Relaxed structures: P-62m TaN(10-11) on Fm-3m Li2Te(111)

4 cells of TaN(10-11) on 6 of Li2Te(111), with [1-10-1] along [10-1]; the film is strained by +2.3% and −4.0% in the plane and +0.9% along its normal. The learned potential PET-MAD placed the film on the substrate, for up to three pairs of terminations. DFT then relaxed up to 6 Å on each side of the interface, with the rest of the substrate held and the rest of the film rigid, and the same atoms of each slab alone.

The interface (60 Li, 60 N, 60 Ta and 30 Te atoms), relaxed in r2SCAN+rVV10:
210
Lattice="-9.1698 0 0 2.2925 -11.9119 0 0 0 43.2" pbc="T T F"
Li -4.578 -10.585 6.685
Li 0.007 -10.585 6.685
Li -6.871 -6.615 6.685
Li -2.286 -6.615 6.685
Li -4.578 -2.644 6.685
Li 0.007 -2.644 6.685
Te -6.872 -9.263 7.353
Te -2.287 -9.263 7.353
Te -4.58 -5.293 7.353
Te 0.005 -5.293 7.353
Te -6.872 -1.322 7.353
Te -2.288 -1.322 7.353
Li -6.87 -11.907 8.318
Li -2.285 -11.907 8.318
Li -4.577 -7.937 8.318
Li 0.007 -7.937 8.318
Li -6.87 -3.966 8.318
Li -2.285 -3.966 8.318
Li -6.878 -9.266 10.164
Li -2.293 -9.266 10.164
Li -4.586 -5.295 10.164
Li -0.001 -5.295 10.164
Li -6.878 -1.324 10.164
Li -2.293 -1.324 10.164
Te -4.585 -7.941 11.102
Te 0 -7.941 11.102
Te -6.877 -3.971 11.102
Te -2.292 -3.971 11.102
Te -4.585 0 11.102
Te 0 0 11.102
Li -4.585 -10.588 12.037
Li 0 -10.588 12.037
Li -6.877 -6.618 12.037
Li -2.292 -6.618 12.037
Li -4.585 -2.647 12.037
Li 0 -2.647 12.037
Li -4.585 -7.941 13.909
Li 0 -7.941 13.909
Li -6.877 -3.971 13.909
Li -2.292 -3.971 13.909
Li -4.585 0 13.909
Li 0 0 13.909
Te -4.585 -10.588 14.845
Te 0 -10.588 14.845
Te -6.877 -6.618 14.845
Te -2.292 -6.618 14.845
Te -4.585 -2.647 14.845
Te 0 -2.647 14.845
Li -6.877 -9.265 15.781
Li -2.292 -9.265 15.781
Li -4.585 -5.294 15.781
Li 0 -5.294 15.781
Li -6.877 -1.323 15.781
Li -2.292 -1.323 15.781
Li -4.585 -10.588 17.653
Li 0 -10.588 17.653
Li -6.877 -6.618 17.653
Li -2.292 -6.618 17.653
Li -4.585 -2.647 17.653
Li 0 -2.647 17.653
Te -6.819 -9.253 18.499
Te 0.031 -5.247 18.463
Te -2.325 -9.358 18.593
Te -4.611 -5.305 18.566
Te -2.285 -1.273 18.623
Te -6.906 -1.336 18.79
Li -0.004 -7.947 19.117
Li -2.252 -3.907 19.375
Li -4.539 -8 19.484
Li 2.263 -11.802 19.649
Li -6.895 -3.975 19.621
Li -4.584 -0.15 19.713
Li -4.009 -5.641 21.124
Li -0.07 -5.218 21.193
Li -6.825 -9.025 21.251
Li -2.233 -9.222 21.428
Li -2.178 -1.258 21.587
Te -0.013 -7.816 21.684
Li -7.179 -1.282 21.896
Te -2.243 -3.998 22.064
Te 2.147 -11.367 22.448
Te -4.433 -7.826 22.52
Te -7.417 -3.95 22.885
Te -4.519 -0.614 22.906
Li -7.166 -6.682 23.114
Li -4.693 -3.654 23.058
Li -1.835 -6.534 23.2
Li -4.424 -10.506 23.396
Li 0.557 -8.917 23.932
Li -0.64 -2.799 23.866
N -3.164 -10.017 24.939
N 1.016 -7.124 24.9
N -4.269 -4.024 24.936
N -0.212 -1.2 25.007
Ta 1.918 -11.14 25.418
Ta -3.354 -8.083 25.437
Ta 0.742 -5.175 25.456
Ta -4.424 -2.098 25.466
N 0.195 -9.679 25.74
Ta -1.5 -10.736 25.787
Ta -2.607 -4.815 25.791
N -0.936 -3.739 25.768
Ta -6.56 -7.805 25.897
N -4.94 -6.646 25.851
Ta -7.748 -1.811 25.914
N -6.115 -0.712 25.868
Ta -0.58 -7.65 26.19
Ta -5.698 -4.7 26.242
Ta -4.585 -10.668 26.254
Ta -1.711 -1.748 26.279
N -7.574 -3.682 26.745
N -6.451 -9.649 26.793
N -2.443 -6.633 26.778
N -3.575 -0.656 26.77
N 1.2 -11.825 27.298
N -3.967 -8.827 27.303
N 0.058 -5.877 27.312
N -5.11 -2.878 27.317
Ta 0.883 -9.739 27.813
Ta -0.25 -3.795 27.834
Ta -4.252 -6.751 27.863
Ta -5.41 -0.791 27.864
N -4.726 -11.304 28.297
Ta -2.316 -9.524 28.259
N -0.714 -8.329 28.255
Ta -7.471 -6.554 28.281
N -5.866 -5.341 28.286
Ta -3.462 -3.572 28.274
N -1.855 -2.377 28.292
Ta -8.623 -0.601 28.291
Ta -5.513 -9.31 28.681
Ta -1.492 -6.336 28.67
Ta -6.65 -3.355 28.672
Ta -2.638 -0.371 28.676
N -2.195 -11.326 29.228
N -7.363 -8.365 29.225
N -3.341 -5.377 29.233
N -8.504 -2.412 29.232
N 0.289 -10.53 29.752
N -4.871 -7.55 29.764
N -0.853 -4.581 29.754
N -6.014 -1.597 29.763
Ta -4.025 -11.406 30.315
Ta -0.018 -8.428 30.301
Ta -5.171 -5.45 30.313
Ta -1.159 -2.479 30.311
Ta 1.92 -11.231 30.734
N -5.67 -10.017 30.72
Ta -3.238 -8.253 30.734
N -1.658 -7.039 30.72
Ta 0.774 -5.275 30.734
N -6.816 -4.061 30.72
Ta -4.384 -2.297 30.734
N -2.804 -1.083 30.72
Ta -1.257 -10.975 31.137
Ta -6.415 -7.997 31.137
Ta -2.403 -5.019 31.137
Ta -7.561 -2.041 31.137
N -3.111 -10.039 31.691
N 0.901 -7.061 31.691
N -4.257 -4.083 31.691
N -0.245 -1.105 31.691
N -0.617 -9.22 32.216
N -5.775 -6.242 32.216
N -1.763 -3.264 32.216
N -6.921 -0.286 32.216
Ta -4.944 -10.125 32.782
Ta -0.933 -7.147 32.782
Ta -6.091 -4.169 32.782
Ta -2.079 -1.191 32.782
N -1.407 -11.699 33.179
Ta 0.994 -9.912 33.215
N -6.565 -8.721 33.179
Ta -4.164 -6.934 33.215
N -2.553 -5.743 33.179
Ta -0.152 -3.956 33.215
N -7.711 -2.765 33.179
Ta -5.31 -0.978 33.215
Ta -2.174 -9.702 33.6
Ta -7.332 -6.724 33.6
Ta -3.32 -3.746 33.6
Ta -8.478 -0.768 33.6
N 1.143 -11.733 34.145
N -4.015 -8.756 34.145
N -0.003 -5.778 34.145
N -5.161 -2.8 34.145
N -5.5 -10.931 34.677
N -1.488 -7.953 34.677
N -6.646 -4.975 34.677
N -2.635 -1.997 34.677
Ta -0.779 -11.737 35.232
Ta -5.937 -8.759 35.232
Ta -1.925 -5.781 35.232
Ta -7.083 -2.803 35.232
Ta -3.861 -11.743 35.661
N -2.399 -10.38 35.716
Ta 0.15 -8.765 35.661
N -7.557 -7.402 35.716
Ta -5.008 -5.787 35.661
N -3.545 -4.424 35.716
Ta -0.996 -2.809 35.661
N -8.703 -1.446 35.716
Ta 2.013 -11.324 35.931
Ta -3.145 -8.346 35.931
Ta 0.867 -5.368 35.931
Ta -4.291 -2.39 35.931
N 0.311 -10.545 36.546
N -4.847 -7.567 36.546
N -0.836 -4.589 36.546
N -5.994 -1.611 36.546

The strained slab of P-62m TaN(10-11) alone (60 N and 60 Ta atoms), relaxed in r2SCAN+rVV10:
120
Lattice="-9.1698 0 0 2.2925 -11.9119 0 0 0 25.6" pbc="T T F"
N -3.07 -10.041 7.023
N 0.941 -7.063 7.023
N -4.217 -4.085 7.023
N -0.205 -1.107 7.023
Ta 1.852 -11.139 7.587
Ta -3.306 -8.161 7.587
Ta 0.706 -5.183 7.587
Ta -4.452 -2.205 7.587
Ta -1.456 -10.772 7.916
N 0.222 -9.692 7.854
Ta -6.614 -7.794 7.916
N -4.936 -6.714 7.854
Ta -2.602 -4.816 7.916
N -0.924 -3.736 7.854
Ta -7.76 -1.838 7.916
N -6.082 -0.758 7.854
Ta -4.574 -10.687 8.269
Ta -0.562 -7.709 8.269
Ta -5.72 -4.731 8.269
Ta -1.708 -1.753 8.269
N -6.446 -9.632 8.865
N -2.434 -6.654 8.865
N -7.592 -3.676 8.865
N -3.58 -0.698 8.865
N 1.213 -11.841 9.387
N -3.945 -8.863 9.387
N 0.067 -5.885 9.387
N -5.091 -2.907 9.387
Ta 0.898 -9.739 9.921
Ta -4.26 -6.761 9.921
Ta -0.249 -3.783 9.921
Ta -5.407 -0.805 9.921
N -4.716 -11.31 10.343
Ta -2.296 -9.548 10.348
N -0.704 -8.332 10.343
Ta -7.454 -6.571 10.348
N -5.862 -5.354 10.343
Ta -3.442 -3.593 10.348
N -1.851 -2.377 10.343
Ta -8.6 -0.615 10.348
Ta -5.498 -9.327 10.75
Ta -1.486 -6.349 10.75
Ta -6.644 -3.372 10.75
Ta -2.632 -0.394 10.75
N -2.189 -11.352 11.308
N -7.347 -8.374 11.308
N -3.336 -5.396 11.308
N -8.493 -2.418 11.308
N 0.296 -10.543 11.833
N -4.862 -7.565 11.833
N -0.85 -4.587 11.833
N -6.008 -1.609 11.833
Ta -4.019 -11.421 12.381
Ta -0.007 -8.443 12.381
Ta -5.165 -5.465 12.381
Ta -1.154 -2.487 12.381
Ta 1.927 -11.244 12.808
N -5.663 -10.03 12.793
Ta -3.232 -8.266 12.808
N -1.651 -7.052 12.793
Ta 0.78 -5.288 12.808
N -6.809 -4.074 12.793
Ta -4.378 -2.31 12.808
N -2.798 -1.096 12.793
Ta -1.25 -10.988 13.21
Ta -6.408 -8.01 13.21
Ta -2.396 -5.032 13.21
Ta -7.554 -2.054 13.21
N -3.104 -10.053 13.765
N 0.907 -7.075 13.765
N -4.25 -4.097 13.765
N -0.239 -1.119 13.765
N -0.61 -9.233 14.289
N -5.768 -6.255 14.289
N -1.756 -3.278 14.289
N -6.914 -0.3 14.289
Ta -4.938 -10.138 14.856
Ta -0.926 -7.16 14.856
Ta -6.084 -4.182 14.856
Ta -2.072 -1.204 14.856
N -1.4 -11.713 15.253
Ta 1.001 -9.926 15.289
N -6.558 -8.735 15.253
Ta -4.157 -6.948 15.289
N -2.547 -5.757 15.253
Ta -0.145 -3.97 15.289
N -7.705 -2.779 15.253
Ta -5.303 -0.992 15.289
Ta -2.167 -9.716 15.674
Ta -7.326 -6.738 15.674
Ta -3.314 -3.76 15.674
Ta -8.472 -0.782 15.674
N 1.149 -11.747 16.219
N -4.008 -8.769 16.219
N 0.003 -5.791 16.219
N -5.155 -2.813 16.219
N -5.494 -10.944 16.75
N -1.482 -7.966 16.75
N -6.64 -4.989 16.75
N -2.628 -2.01 16.75
Ta -0.772 -11.75 17.306
Ta -5.93 -8.772 17.306
Ta -1.918 -5.794 17.306
Ta -7.076 -2.816 17.306
Ta -3.855 -11.757 17.735
Ta 0.157 -8.779 17.735
Ta -5.001 -5.801 17.735
Ta -0.989 -2.823 17.735
N -2.392 -10.393 17.79
N -7.55 -7.415 17.79
N -3.538 -4.437 17.79
N -8.696 -1.459 17.79
Ta 2.02 -11.338 18.005
Ta -3.138 -8.36 18.005
Ta 0.874 -5.382 18.005
Ta -4.284 -2.404 18.005
N 0.317 -10.558 18.62
N -4.841 -7.58 18.62
N -0.829 -4.602 18.62
N -5.987 -1.624 18.62
